Relaxed structures: amorphous SiO2/HfO2 with an oxide layer of 50% Sr and 50% Tb

Each slab has the added oxide between SiO2 below and HfO2 above. Learned potentials melted, quenched and relaxed it. DFT then relaxed only its middle, for up to 12 steps.

A slab (Hf24O106Si24Sr4Tb4), relaxed in r2SCAN:
162
Lattice="10.5 0 0 0 10.5 0 0 0 29" pbc="T T F"
O 5.884 4.93 5.134
O 6.747 2.186 5.22
O 7.482 9.965 5.286
O 4.007 6.961 5.418
O 6.456 7.503 5.432
O 4.28 2.982 5.583
O 2.08 8.963 5.626
O 2.395 1.121 5.702
Si 5.82 3.424 5.79
O 1.711 3.65 5.786
O 1.597 6.34 5.755
Si 5.43 6.338 5.861
Si 7.099 0.85 6.086
Si 2.645 7.499 6.108
O 8.898 7.745 6.144
Si 7.484 8.54 6.098
Si 2.865 2.581 6.223
O 9.919 5.189 6.205
Si 1.023 4.974 6.397
Si 1.762 10.338 6.457
O 0.201 0.15 6.786
O 5.765 0.5 6.986
Si 9.241 6.435 7.035
O 8.332 1.097 7.106
O 6.34 3.605 7.33
O 5.428 6.012 7.476
O 7.07 8.876 7.646
O 7.943 5.783 7.726
O 2.886 7.628 7.712
O 3.097 2.569 7.822
Si 9.657 0.679 7.917
O 2.472 10.2 7.9
O 1.308 4.886 7.999
Si 6.574 5.019 8.113
O 10.321 6.966 8.156
Si 6.027 9.979 8.236
Si 3.154 8.936 8.634
O 10.076 2.051 8.711
O 4.735 9.194 8.764
Si 0.534 5.793 9.042
O 9.542 10.095 9.12
O 6.708 0.306 9.453
Si 3.013 2.756 9.469
O 9.878 4.628 9.455
O 6.417 4.975 9.7
Si 10.397 3.095 9.849
O 3.672 4.073 10.035
O 1.466 2.919 10.105
O 2.501 8.697 10.061
O 3.618 1.358 10.165
O 1.129 6.135 10.454
Si 9.583 9.459 10.613
O 9.425 7.907 10.677
Si 6.887 0.411 11.048
O 9.511 2.937 11.188
Si 6.256 5.52 11.255
Tb 9.18 5.941 11.289
O 0.496 9.759 11.423
O 7.143 6.844 11.469
Si 1.964 9.013 11.549
O 8.234 10.047 11.466
O 7.163 1.881 11.628
O 5.448 0.017 11.719
Si 3.99 0.87 11.687
Tb 2.745 5.198 11.687
O 7.341 4.409 11.936
O 4.855 5.661 11.971
Si 8.18 3.017 12.126
O 2.998 10.14 12.215
O 2.263 7.743 12.491
O 3.898 2.061 12.722
O 1.423 4.048 13.05
O 9.507 6.068 13.359
Sr 7.929 8.168 13.385
O 8.713 3.094 13.616
Tb 3.949 8.4 13.922
Hf 10.338 4.461 14.247
Tb 2.86 2.813 14.455
O 5.893 7.718 14.6
O 3.539 4.892 14.719
Sr 6.718 3.683 15.221
O 0.623 2.724 15.375
O 1.066 5.711 15.354
O 4.592 9.918 15.359
O 4.758 2.353 15.635
Si 2.644 5.783 15.709
O 3.056 7.413 15.689
O 7.959 9.146 15.748
O 8.951 4.737 15.771
O 10.373 0.116 15.993
O 2.384 1.149 16.291
Si 0.777 1.399 16.32
Hf 6.061 8.77 16.314
O 8.254 2.01 16.409
Hf 4.365 0.891 16.801
Sr 9.621 6.927 16.777
Hf 8.605 0.089 17.048
Hf 9.171 3.517 17.325
O 2.987 5.543 17.309
O 6.409 0.206 17.4
O 0.224 1.873 17.811
O 7.383 4.444 17.826
O 0.214 4.803 17.796
Hf 2.923 7.555 17.843
O 6.44 7.587 17.837
O 4.275 9.076 17.904
O 1.05 8.027 18.052
O 9.112 9.052 18.35
O 4.636 1.86 18.572
O 8.432 1.102 19.041
Hf 6.373 1.276 19.349
O 9.176 6.331 19.519
O 3.885 6.949 19.451
Hf 5.489 8.133 19.504
O 9.191 3.546 19.588
Sr 4.048 4.345 19.562
Hf 0.278 4.939 19.709
Hf 7.625 4.939 19.686
Hf 10.37 8.314 19.659
Hf 10.285 1.544 19.777
O 0.624 10.198 20.129
O 1.177 3.102 20.213
O 6.463 3.213 20.199
O 6.199 9.999 20.191
O 6.431 6.471 20.258
O 1.159 6.648 20.267
O 5.041 1.366 21.866
O 10.29 1.369 21.864
O 5.037 4.856 21.868
O 10.286 4.856 21.874
O 5.04 8.356 21.861
O 10.289 8.355 21.863
O 2.315 1.359 22.055
O 7.565 1.362 22.062
O 2.311 4.855 22.068
O 7.562 4.859 22.071
O 2.311 8.353 22.052
O 7.562 8.361 22.059
Hf 1.199 10.107 22.341
Hf 6.449 10.111 22.349
Hf 1.195 3.106 22.354
Hf 6.447 3.11 22.356
Hf 1.194 6.603 22.353
Hf 6.447 6.609 22.35
Hf 3.781 1.356 23.445
Hf 9.034 1.36 23.449
Hf 3.779 8.353 23.44
Hf 9.031 8.359 23.446
Hf 3.782 4.854 23.451
Hf 9.03 4.858 23.457
O 5.071 3.108 23.825
O 10.323 3.106 23.828
O 5.07 6.607 23.817
O 10.321 6.611 23.825
O 5.07 10.107 23.813
O 10.322 10.111 23.808
O 2.631 3.102 23.88
O 7.883 3.109 23.884
O 2.632 6.609 23.877
O 7.881 6.614 23.879
O 2.632 10.104 23.866
O 7.883 10.11 23.877

A slab (Hf24O106Si24Sr4Tb4), relaxed in r2SCAN:
162
Lattice="10.5 0 0 0 10.5 0 0 0 29" pbc="T T F"
O 0.84 8.941 5.094
O 9.098 7.178 5.336
O 5.346 7.885 5.413
O 3.725 9.862 5.357
O 6.382 10.398 5.548
O 8.989 4.465 5.598
O 1.665 0.791 5.661
O 8.192 1.866 5.753
O 2.261 3.598 5.825
O 4.191 5.452 5.789
O 6.791 5.821 5.814
Si 2.143 9.735 5.798
Si 9.937 8.491 5.873
Si 5.168 9.394 5.981
O 8.937 9.77 5.962
Si 8.383 5.905 6.083
Si 5.375 6.476 6.211
Si 7.77 0.373 6.261
Si 1.586 2.216 6.423
Si 9.028 3.075 6.45
O 0.037 2.566 6.629
Si 2.922 4.879 6.617
O 1.899 6.135 6.856
O 2.336 8.826 7.159
O 10.449 7.977 7.327
Si 1.474 7.513 7.636
O 5.347 9.317 7.609
O 8.534 5.994 7.708
O 2.355 1.893 7.809
O 5.153 6.781 7.808
O 7.542 0.557 7.857
O 8.458 3.424 7.948
O 3.437 4.273 8.048
Si 5.214 8.133 8.724
Si 8.52 4.809 8.818
Si 2.932 2.97 8.863
O 1.571 7.465 9.277
Si 7.742 0.667 9.422
O 3.893 8.291 9.516
O 1.635 3.498 9.694
O 7.171 4.707 9.73
O 6.448 7.967 9.725
O 9.821 4.794 9.803
O 9.281 0.444 9.913
O 4.02 2.386 9.862
O 6.72 10.379 10.33
O 7.803 2.231 10.359
Si 2.634 7.979 10.473
Si 0.43 3.929 10.639
Si 7.131 3.719 11.029
Si 6.651 8.878 11.072
O 2.562 9.568 11.104
Si 9.152 1.48 11.177
O 10.315 2.539 11.254
Si 4.254 2.525 11.467
O 5.719 3.213 11.607
O 2.847 7.042 11.709
O 7.875 8.26 11.843
O 0.905 4.757 11.938
O 5.233 9.063 11.9
O 4.183 1.038 12.07
Si 3.833 9.929 12.114
O 3.274 3.569 12.199
O 8.004 4.331 12.182
O 8.528 0.778 12.44
Tb 8.95 6.493 12.79
Si 2.019 4.219 13.053
O 3.337 9.522 13.574
O 1.417 2.936 13.864
Sr 4.169 7.164 13.928
O 10.466 7.648 13.9
Si 8.685 0.713 14.101
O 2.427 5.339 14.116
Tb 1.191 9.458 14.094
O 10.311 0.679 14.235
O 7.421 6.604 14.202
O 9.647 4.785 14.54
O 8.325 2.221 14.592
Sr 7.073 4.275 14.648
O 7.864 10.049 14.795
Hf 10.253 2.917 15.037
Tb 0.691 6.185 15.519
O 2.194 8.09 15.734
Tb 7.718 8.089 15.74
O 2.196 0.201 15.923
Sr 2.983 2.743 15.912
O 5.09 4.023 15.969
O 5.51 7.681 15.965
O 0.84 4.086 16.395
O 10.127 1.818 16.74
Si 2.604 9.348 16.677
O 9.717 7.42 16.759
O 3.983 9.313 17.537
Sr 5.8 0.637 17.658
O 3.993 5.885 17.824
O 4.283 2.402 17.93
O 6.97 2.792 17.887
Hf 5.33 4.151 17.898
Hf 5.275 7.503 17.888
O 6.927 8.939 17.883
O 6.658 5.922 17.96
O 1.57 9.343 18.007
Hf 0.386 0.791 18.232
O 1.785 2.348 18.164
O 1.167 5.981 18.182
Hf 0.397 3.918 18.387
Hf 0.134 7.794 18.491
O 9.62 9.736 18.663
O 9.07 4.531 18.947
O 9.882 2.149 19.298
Hf 2.831 5.912 19.541
Hf 3.155 2.312 19.643
Hf 7.966 2.603 19.558
Hf 7.771 5.904 19.637
O 3.981 7.688 19.617
Hf 7.913 9.232 19.605
O 4.011 4.197 19.695
O 9.13 7.436 19.682
Hf 2.977 9.445 19.71
O 4.165 0.526 19.768
O 7.184 0.665 19.867
O 1.556 0.571 20.06
O 1.478 4.192 20.074
O 6.745 4.178 20.147
O 6.641 7.636 20.113
O 1.483 7.722 20.119
O 7.933 2.41 21.749
O 7.936 5.896 21.749
O 7.93 9.398 21.748
O 2.684 2.399 21.758
O 2.686 5.905 21.756
O 2.682 9.401 21.757
O 0.159 2.404 21.944
O 5.406 2.404 21.944
O 0.162 5.904 21.948
O 5.409 5.902 21.942
O 0.156 9.403 21.943
O 5.405 9.403 21.945
Hf 1.276 0.653 22.239
Hf 6.522 0.653 22.232
Hf 1.278 4.153 22.24
Hf 6.529 4.153 22.235
Hf 1.278 7.654 22.241
Hf 6.525 7.653 22.231
Hf 3.944 2.401 23.34
Hf 9.191 2.402 23.333
Hf 3.946 5.901 23.338
Hf 9.191 5.9 23.335
Hf 3.941 9.401 23.34
Hf 9.189 9.401 23.332
O 2.65 0.651 23.711
O 7.899 0.654 23.697
O 2.655 4.154 23.71
O 7.902 4.155 23.71
O 7.9 7.65 23.701
O 2.652 7.654 23.713
O 5.092 0.653 23.764
O 10.339 0.652 23.761
O 5.097 4.152 23.762
O 10.344 4.151 23.763
O 5.095 7.651 23.761
O 10.341 7.654 23.765

A slab (Hf24O106Si24Sr4Tb4), relaxed in r2SCAN:
162
Lattice="10.5 0 0 0 10.5 0 0 0 29" pbc="T T F"
O 9.739 0.756 5.148
O 1.187 9.284 5.278
O 9.006 8.667 5.476
O 8.738 3.546 5.575
O 8.251 6.157 5.559
Si 10.173 9.781 5.734
O 2.245 6.961 5.935
O 3.973 8.956 5.877
O 6.047 0.08 5.993
Si 9.345 2.083 6.059
O 5.645 2.652 6.084
O 3.972 4.904 6.084
O 6.487 8.022 6.146
Si 2.411 8.58 6.149
Si 8.047 7.609 6.273
Si 8.325 4.835 6.496
O 3.032 2.526 6.602
Si 5.438 9.182 6.552
O 0.265 2.458 6.725
Si 4.377 3.445 6.716
Si 6.451 1.424 6.796
O 8.058 1.578 6.919
Si 2.793 5.747 6.863
O 1.712 4.614 7.335
O 6.914 4.845 7.343
Si 1.647 2.975 7.357
O 10.213 9.863 7.355
O 9.506 5.06 7.609
O 2.159 9.079 7.685
O 8.411 7.379 7.882
O 3.34 6.514 8.175
O 5.422 9.258 8.195
O 5.941 1.275 8.329
O 4.755 3.789 8.276
O 0.404 7.352 8.278
Si 0.667 8.96 8.299
Si 9.608 6.411 8.507
Si 6.05 4.673 8.724
O 1.731 2.239 8.786
Si 5.478 0.014 9.218
O 7.118 3.931 9.637
O 5.309 5.823 9.598
Si 3.625 5.766 9.686
O 3.972 0.103 9.824
O 0.708 9.75 9.777
O 2.795 4.355 10.048
Si 1.641 3.128 10.136
O 9.375 6.094 10.066
O 0.198 3.853 10.166
O 6.482 10.235 10.444
O 3.348 6.676 11.004
Sr 7.098 7.882 10.989
Si 1.052 0.245 11.123
O 1.581 1.826 11.132
O 7.483 1.838 11.165
Si 7.275 3.429 11.158
Si 9.918 4.899 11.154
Si 3.924 10.201 11.406
O 8.552 4.231 11.735
O 4.598 8.76 11.728
O 2.362 9.992 11.795
O 5.886 3.749 11.942
Si 6.531 0.79 12.023
O 4.86 0.817 12.098
O 10.364 0.091 12.171
O 9.13 8.054 12.165
O 0.378 5.406 12.274
Si 4.226 7.274 12.322
Sr 1.019 7.572 12.476
O 5.673 6.666 12.633
O 7.184 10.042 12.849
Hf 9.109 9.494 13.364
O 6.596 1.798 13.499
Si 5.833 3.252 13.507
O 3.194 7.278 13.549
O 4.292 2.99 14.05
O 6.638 4.315 14.383
O 7.87 8.487 14.733
O 10.478 8.742 14.724
O 3.854 0.149 14.807
Tb 6.52 6.587 14.805
Si 4.069 1.702 15.235
Tb 6.309 10.206 15.182
Tb 3.047 4.602 15.487
O 5.3 8.293 15.486
Tb 3.227 8.376 15.648
O 8.365 0.579 15.817
O 2.784 2.397 15.941
O 5.492 1.717 16.007
O 4.839 5.632 15.99
Sr 7.655 2.97 16.059
O 1.954 6.393 16.159
O 8.237 6.425 16.339
Hf 9.215 8.287 16.253
Sr 1.468 0.865 17.322
O 7.516 9.177 17.451
O 2.905 9.519 17.483
O 10.189 9.665 17.596
Hf 8.585 0.479 17.819
O 6.779 4.445 17.848
O 3.122 4.504 17.753
O 10.202 7.196 17.773
O 10.303 4.748 17.923
O 9.855 2.033 17.979
Hf 4.991 5.697 17.982
Hf 1.504 6.049 18.103
Hf 8.459 5.888 18.308
O 3.597 7.066 18.324
O 7.234 1.75 18.406
O 6.46 6.905 18.546
O 1.623 2.225 19.268
Hf 3.14 8.807 19.291
O 4.784 2.18 19.36
Hf 6.495 3.191 19.438
Hf 10.423 3.36 19.356
Hf 10.333 8.606 19.394
Hf 6.9 8.656 19.357
Hf 3.223 3.315 19.451
O 1.485 7.448 19.545
O 8.613 7.379 19.683
O 8.496 4.372 19.825
O 4.946 4.726 19.841
O 5.062 9.467 19.755
O 8.541 9.991 19.798
O 1.521 4.729 19.867
O 1.452 9.928 19.862
O 3.263 3.469 21.514
O 6.75 3.466 21.517
O 10.238 3.468 21.512
O 3.272 8.72 21.507
O 6.762 8.717 21.512
O 10.252 8.719 21.51
O 3.258 0.748 21.701
O 6.756 0.748 21.71
O 10.253 0.746 21.703
O 3.26 5.995 21.711
O 6.756 5.997 21.716
O 10.255 5.994 21.71
Hf 1.505 4.888 21.994
Hf 5.008 4.882 22.003
Hf 8.502 4.881 22
Hf 1.507 10.137 21.987
Hf 5.009 10.133 21.991
Hf 8.504 10.132 21.993
Hf 3.254 2.218 23.096
Hf 6.752 2.219 23.102
Hf 10.25 2.219 23.095
Hf 3.263 7.473 23.095
Hf 6.761 7.473 23.102
Hf 10.258 7.471 23.096
O 1.503 1.078 23.513
O 5 1.073 23.518
O 8.505 1.073 23.52
O 1.497 3.518 23.462
O 5.002 3.516 23.48
O 8.496 3.516 23.478
O 1.509 6.331 23.519
O 5.008 6.327 23.527
O 8.511 6.326 23.524
O 1.513 8.771 23.459
O 5.013 8.769 23.47
O 8.509 8.768 23.473

A slab (Hf24O106Si24Sr4Tb4), relaxed in r2SCAN:
162
Lattice="10.5 0 0 0 10.5 0 0 0 29" pbc="T T F"
O 0.157 7.94 5.332
O 8.508 2.124 5.364
O 2.84 7.321 5.414
O 8 7.351 5.375
O 0.565 1.267 5.519
O 2.162 9.77 5.528
O 5.884 2.443 5.604
O 5.411 6.386 5.579
O 3.276 1.653 5.735
O 7.429 4.682 5.732
O 9.048 9.944 5.73
Si 1.643 8.293 5.911
Si 9.534 1 5.997
Si 7.337 3.072 6.037
Si 9.2 8.319 5.981
Si 1.981 0.748 6.144
Si 6.974 6.236 6.051
Si 3.934 6.487 6.273
O 3.195 5.057 6.498
Si 4.66 1.943 6.553
O 4.979 0.571 7.369
O 1.437 8.235 7.508
O 9.583 1.3 7.6
O 7.467 2.858 7.646
O 4.41 3.12 7.643
O 9.196 7.953 7.584
O 7.012 6.582 7.652
O 4.149 7.168 7.715
O 1.915 0.639 7.789
Si 3.121 4.091 7.786
O 1.792 3.168 7.918
O 7.395 0.229 8.216
Si 8.22 1.629 8.404
Si 5.835 0.018 8.622
Si 8.152 7.243 8.612
O 5.643 8.922 8.727
Si 1.863 1.843 8.881
O 3.519 4.915 9.136
O 8.666 5.689 9.14
Si 4.487 7.889 9.08
Si 1.565 8.093 9.131
O 6.219 4.5 9.187
O 3.071 8.488 9.586
O 8.296 2.682 9.742
Si 7.791 4.396 9.685
O 0.498 1.431 9.782
O 0.583 9.193 9.803
Si 4.928 5.175 9.939
O 1.181 6.65 9.864
O 5.548 0.687 10.003
O 8.071 8.137 9.954
O 2.873 2.132 10.087
O 5.074 6.796 10.114
Si 0.26 0.058 10.586
O 0.338 4.151 10.93
O 9.148 10.434 10.932
Si 1.05 5.591 11.113
Sr 6.065 2.435 11.295
O 7.654 4.576 11.266
Si 8.246 9.081 11.262
O 4.912 4.559 11.394
O 1.355 0.239 11.859
O 6.755 9.305 11.856
Tb 1.969 2.726 11.982
O 2.334 5.158 11.983
O 3.873 9.572 12.002
O 10.497 6.237 12.296
O 9.178 8.427 12.443
O 1.495 8.304 12.507
Tb 9.214 4.212 12.58
Si 5.385 9.765 12.641
Si 2.378 9.681 12.683
Si 0.052 7.726 12.973
O 5.592 0.743 13.193
O 3.908 2.926 13.279
Tb 4.084 5.149 13.289
O 0.009 2.57 13.45
O 7.491 2.724 13.536
O 5.237 8.67 13.914
O 2.552 10.103 14.212
Hf 5.659 2.441 14.467
O 6.744 6.463 14.641
O 10.458 7.748 14.583
O 9.084 4.503 14.832
Hf 9.198 2.308 14.969
O 5.148 4.32 15.12
O 2.89 5.934 15.077
Si 6.098 7.852 15.07
O 8.8 0.344 15.503
O 7.13 9.015 15.582
Hf 9.137 8.695 15.806
Tb 3.928 9.734 15.842
O 5.232 1.044 15.885
O 7.315 2.584 16.078
Hf 7.69 5.171 16.11
Sr 0.652 5.263 16.052
O 4.924 7.611 16.194
Hf 4.142 5.55 16.52
O 8.604 6.929 16.509
Hf 7.121 0.633 16.72
O 10.219 2.698 16.662
O 2.719 4.325 17.341
O 6.008 4.925 17.347
O 8.974 4.738 17.646
O 9.654 9.162 17.605
O 2.6 9.521 17.552
O 5.912 9.868 17.773
O 8.254 1.208 18.347
Hf 9.511 2.97 18.517
O 3.752 6.533 18.529
O 1.184 6.559 18.539
Hf 2.383 8.189 18.925
O 0.229 1.36 19.14
O 6.707 6.744 19.133
Sr 9.261 6.748 19.104
Hf 2.382 4.999 19.158
Hf 5.989 8.574 19.209
Hf 9.54 10.308 19.231
Sr 2.537 1.225 19.275
Hf 6.047 4.865 19.31
O 0.697 3.907 19.61
O 7.658 3.807 19.732
O 4.188 3.974 19.75
O 4.096 8.965 19.817
O 0.727 9.086 19.788
O 7.818 9.141 19.797
O 2.439 5.228 21.413
O 5.936 5.235 21.411
O 9.437 5.229 21.408
O 2.44 10.476 21.412
O 5.937 10.484 21.409
O 9.434 10.48 21.409
O 2.437 2.699 21.605
O 5.936 2.707 21.603
O 9.438 2.702 21.605
O 2.437 7.949 21.606
O 5.937 7.957 21.61
O 9.437 7.952 21.6
Hf 0.688 3.816 21.894
Hf 4.186 3.819 21.894
Hf 7.687 3.82 21.892
Hf 0.687 9.065 21.892
Hf 4.185 9.068 21.896
Hf 7.687 9.07 21.892
Hf 2.436 1.23 22.996
Hf 5.936 1.234 22.993
Hf 9.435 1.231 22.994
Hf 2.436 6.479 22.998
Hf 5.936 6.483 22.997
Hf 9.436 6.482 22.992
O 0.686 2.377 23.424
O 4.186 2.379 23.42
O 7.685 2.381 23.418
O 0.686 5.186 23.366
O 4.188 5.187 23.369
O 7.687 5.188 23.366
O 0.684 7.628 23.421
O 4.184 7.629 23.424
O 7.69 7.63 23.419
O 0.685 10.436 23.363
O 4.188 10.437 23.369
O 7.687 10.438 23.367

A slab (Hf24O106Si24Sr4Tb4), relaxed in r2SCAN:
162
Lattice="10.5 0 0 0 10.5 0 0 0 29" pbc="T T F"
O 2.934 7.616 5.018
O 2.021 5.082 5.171
O 2.283 10.496 5.386
O 10.009 3.853 5.537
O 4.697 5.555 5.576
Si 3.159 6.142 5.702
O 1.854 2.555 5.791
O 7.084 4.106 5.792
Si 2.674 8.983 5.9
Si 1.091 3.98 5.97
O 6.705 0.15 6.15
O 9.384 10.019 6.347
Si 2.622 1.268 6.37
O 4.266 1.364 6.358
Si 8.585 3.684 6.383
Si 6.032 5.204 6.466
O 4.204 9.258 6.477
O 8.49 2.088 6.727
O 6.965 6.523 6.719
O 1.292 8.655 6.731
Si 5.177 0.056 6.757
Si 8.154 0.487 6.878
O 9.471 7.399 6.95
Si 10.236 8.835 7.143
O 2.877 6.383 7.289
O 1.141 4.42 7.536
O 8.774 4.814 7.564
Si 8.352 6.4 7.582
O 2.164 1.002 7.93
O 5.543 4.683 7.94
O 5.476 10.496 8.32
Si 2.068 5.465 8.352
O 8.065 0.122 8.456
O 10.206 9.215 8.723
O 0.933 6.186 9.239
O 8.122 6.586 9.15
O 3.317 4.959 9.272
Si 4.913 5.369 9.288
O 5.542 6.898 9.419
Si 2.578 0.866 9.465
Si 8.865 9.709 9.543
Si 5.469 0.923 9.702
O 3.983 1.702 9.723
O 2.85 9.836 9.826
O 6.654 2.061 9.886
Si 7.02 7.266 10.103
O 7.688 8.762 10.186
O 1.349 1.583 10.274
O 9.325 2.45 10.525
O 5.252 4.67 10.723
Si 1.145 6.46 10.843
O 2.476 7.399 10.773
O 9.558 10.454 10.82
O 5.574 0.022 11.025
Si 10.421 1.348 11.032
Si 7.758 2.516 11.025
Si 2.574 8.942 11.185
O 7.537 4.02 11.581
O 1.478 5.095 11.625
O 6.921 6.576 11.569
O 10.469 7.168 11.694
Sr 3.149 3.387 11.872
Si 6.341 5.072 11.918
O 1.364 9.615 11.927
O 3.889 8.964 12.124
O 7.629 1.516 12.286
Si 4.701 10.367 12.415
O 0.301 1.467 12.597
O 3.785 1.152 12.705
Tb 10.198 9.03 13.109
O 5.601 4.988 13.318
Tb 0.396 5.767 13.58
O 5.418 9.863 13.76
Si 8.074 1.575 13.856
O 1.251 3.616 13.895
Si 0.24 2.364 13.965
O 9.168 2.8 14.029
O 8.778 0.116 14.226
O 2.05 7.063 14.16
O 9.374 7.297 14.227
Sr 4.533 7.194 14.387
O 6.818 1.772 14.802
O 0.965 9.441 14.97
Sr 3.047 0.365 15.079
O 0.662 1.601 15.316
Tb 6.683 10.02 15.46
O 6.875 7.864 15.636
Sr 5.92 3.822 15.683
O 0.523 5.786 15.856
Hf 1.498 7.603 16.026
Hf 8.58 7.028 16.081
Tb 1.704 3.884 16.24
O 8.119 5.081 16.201
O 3.712 5.222 16.179
O 3.655 2.349 16.311
O 3.45 8.623 16.321
Hf 10.19 10.377 16.315
O 10.1 8.328 16.747
O 8.285 0.08 16.896
O 5.429 0.304 17.182
O 0.552 0.586 17.841
O 7.546 2.909 17.826
O 10.496 3.842 17.937
O 2.122 6.808 17.906
Hf 8.661 4.541 18.093
Hf 3.883 5.497 18.15
Hf 4.32 9.128 18.13
Hf 7.198 1.026 18.245
O 2.57 3.682 18.207
O 5.126 7.088 18.202
Hf 3.947 2.054 18.262
O 8.069 6.672 18.25
O 3.063 0.16 18.438
O 5.148 3.961 18.737
O 6.295 9.334 19.113
Hf 6.663 7.338 19.533
O 0.687 8.852 19.57
Hf 1.178 0.259 19.706
O 5.524 1.544 19.672
Hf 1.167 3.666 19.697
O 8.183 0.584 19.835
Hf 1.404 7.072 19.774
O 2.705 2.031 19.974
O 2.911 5.461 19.963
O 3.582 8.499 19.969
O 8.076 4.639 20.067
O 0.159 5.453 20.119
O 0.112 2.012 20.249
Hf 6.322 3.847 20.666
O 5.626 5.94 20.806
Hf 6.463 0.128 20.962
O 7.987 7.253 21.175
O 5.92 8.635 21.497
O 2.392 10.444 21.496
O 7.257 2.342 21.562
O 2.028 3.799 21.621
O 2.247 7.059 21.636
O 10.403 10.419 21.619
Hf 3.604 1.807 21.758
Hf 9.21 1.664 21.91
O 4.652 3.626 21.91
Hf 3.547 5.42 21.935
Hf 9.243 5.487 21.875
O 10.289 7.277 21.873
Hf 3.835 8.844 21.944
O 9.898 3.583 22.115
O 4.831 0.268 22.182
O 7.903 0.08 22.279
Hf 8.906 8.787 22.281
O 7.334 5 22.655
Hf 6.46 6.864 22.734
O 4.465 7.01 22.996
Hf 1.211 0.017 23.209
Hf 1.035 3.632 23.315
Hf 1.149 7.17 23.334
O 2.423 1.849 23.421
O 10.419 1.667 23.603
O 2.416 5.274 23.644
O 2.504 8.895 23.575
O 10.439 5.458 23.656
O 7.736 7.99 23.686
O 10.477 8.927 23.759

A slab (Hf24O106Si24Sr4Tb4), relaxed in r2SCAN:
162
Lattice="10.5 0 0 0 10.5 0 0 0 29" pbc="T T F"
O 0.076 7.246 5.083
O 2.615 6.814 5.259
O 7.717 6.801 5.612
O 5.443 2.107 5.749
O 3.907 4.44 5.663
O 1.752 9.341 5.725
O 6.523 4.466 5.8
Si 1.427 7.761 5.834
O 3.986 0.092 5.909
O 5.176 6.732 5.901
Si 9.23 7.217 6.012
Si 3.738 6.014 6.091
O 6.92 10.473 6.095
Si 5.208 3.607 6.226
O 9.103 8.836 6.198
Si 5.449 0.635 6.429
Si 6.545 5.991 6.368
Si 2.524 10.424 6.656
O 1.488 1.186 6.882
Si 8.323 10.082 6.865
O 9.348 0.839 7.067
O 10.342 3.313 7.096
O 9.539 5.99 7.056
O 1.266 7.563 7.451
Si 0.108 1.765 7.577
O 3.376 6.123 7.676
O 5.057 3.62 7.843
Si 10.142 4.735 7.877
O 5.37 0.556 8.048
O 6.45 5.825 8.019
O 2.964 9.984 8.175
O 7.96 9.428 8.292
Si 2.001 6.512 8.447
O 1.083 5.178 8.487
Si 5.653 4.68 8.906
Si 4.172 0.146 9.054
O 0.356 1.723 9.168
O 9.281 4.43 9.212
O 3.729 1.515 9.799
O 2.493 7.312 9.784
O 6.842 4.26 9.919
Si 8.077 9.424 9.916
O 8.398 2.077 10.034
O 4.418 4.296 9.992
O 4.362 9.37 10.059
Si 8.303 3.713 10.242
O 8.139 7.806 10.233
O 9.579 10.207 10.235
Si 9.862 1.32 10.375
O 5.116 6.775 10.505
Si 3.965 7.837 10.513
Si 4.173 2.81 10.682
O 7.019 10.23 10.783
O 5.484 2.482 11.538
O 10.091 6.402 11.469
Si 8.741 7.205 11.625
O 2.91 3.143 11.669
Sr 0.915 8.471 11.661
O 10.264 1.891 11.807
O 8.387 3.851 11.86
O 3.298 8.086 12.029
Tb 7.244 1.367 12.157
Sr 5.801 5.141 12.225
O 9.064 8.642 12.327
O 3.273 5.582 12.727
O 7.706 6.552 12.755
Si 2.893 4.017 13.024
Hf 10.022 3.706 13.18
Si 3.257 7.112 13.384
O 1.492 3.744 13.75
Si 9.156 9.261 13.825
O 8.108 10.472 13.781
O 0.257 9.537 13.905
O 4.167 3.649 13.96
O 1.847 7.273 14.116
O 6.382 2.115 14.161
O 4.526 7.521 14.248
O 9.493 5.315 14.301
Si 8.238 6.331 14.342
O 9.549 2.438 14.457
Si 4.943 2.465 14.831
O 8.842 7.86 14.774
O 3.959 1.191 14.903
Sr 1.219 1.172 15.131
O 7.014 5.661 15.151
Tb 4.576 9.466 15.356
Tb 7.981 1.327 15.603
Tb 0.716 8.193 15.749
O 2.428 9.563 16.081
O 6.491 10.155 16.104
O 9.746 10.361 16.052
O 5.267 3.311 16.206
Sr 2.852 4.75 16.921
Hf 6.503 4.803 17.015
O 8.268 3.53 17.224
O 0.852 6.3 17.319
O 0.777 3.525 17.355
O 4.922 5.941 17.487
O 4.598 8.782 17.503
O 8.089 6.055 17.616
O 1.201 0.917 17.69
O 4.536 0.762 17.838
O 8.008 0.984 17.809
Hf 9.817 4.806 17.838
Hf 9.812 10.305 17.999
O 0.718 8.852 18.091
Hf 2.82 10.04 18.073
Hf 6.342 10.053 18.092
O 8.359 8.955 18.276
O 2.973 3.299 18.841
O 6.209 3.422 18.813
Hf 4.615 7.256 19.046
Hf 1.142 2.378 19.081
Hf 4.581 2.221 19.215
Hf 7.993 2.45 19.163
Hf 1.252 7.212 19.168
Hf 7.891 7.259 19.22
O 2.888 8.508 19.337
O 9.761 3.579 19.423
O 6.212 8.518 19.396
O 2.844 6.037 19.544
O 9.869 1.013 19.645
O 9.854 6.313 19.569
O 2.774 0.898 19.703
O 6.36 0.957 19.693
O 6.307 6.072 19.7
O 1.081 2.085 21.306
O 4.572 2.085 21.306
O 8.078 2.08 21.303
O 1.085 7.332 21.287
O 4.568 7.333 21.288
O 8.078 7.327 21.285
O 1.08 4.803 21.499
O 4.58 4.804 21.499
O 8.079 4.798 21.489
O 1.083 10.057 21.489
O 4.578 10.057 21.489
O 8.08 10.053 21.482
Hf 2.83 0.676 21.786
Hf 6.33 0.67 21.781
Hf 9.831 0.67 21.782
Hf 2.829 5.92 21.777
Hf 6.33 5.915 21.773
Hf 9.83 5.914 21.773
Hf 1.08 3.333 22.893
Hf 4.58 3.334 22.892
Hf 8.08 3.331 22.889
Hf 1.082 8.58 22.873
Hf 4.578 8.582 22.874
Hf 8.08 8.579 22.868
O 6.328 7.286 23.239
O 9.831 7.283 23.241
O 2.829 2.038 23.268
O 6.33 2.035 23.259
O 9.829 2.033 23.261
O 2.83 4.482 23.312
O 6.333 4.48 23.311
O 9.826 4.478 23.31
O 2.828 7.288 23.252
O 2.83 9.73 23.305
O 6.332 9.726 23.3
O 9.829 9.723 23.299
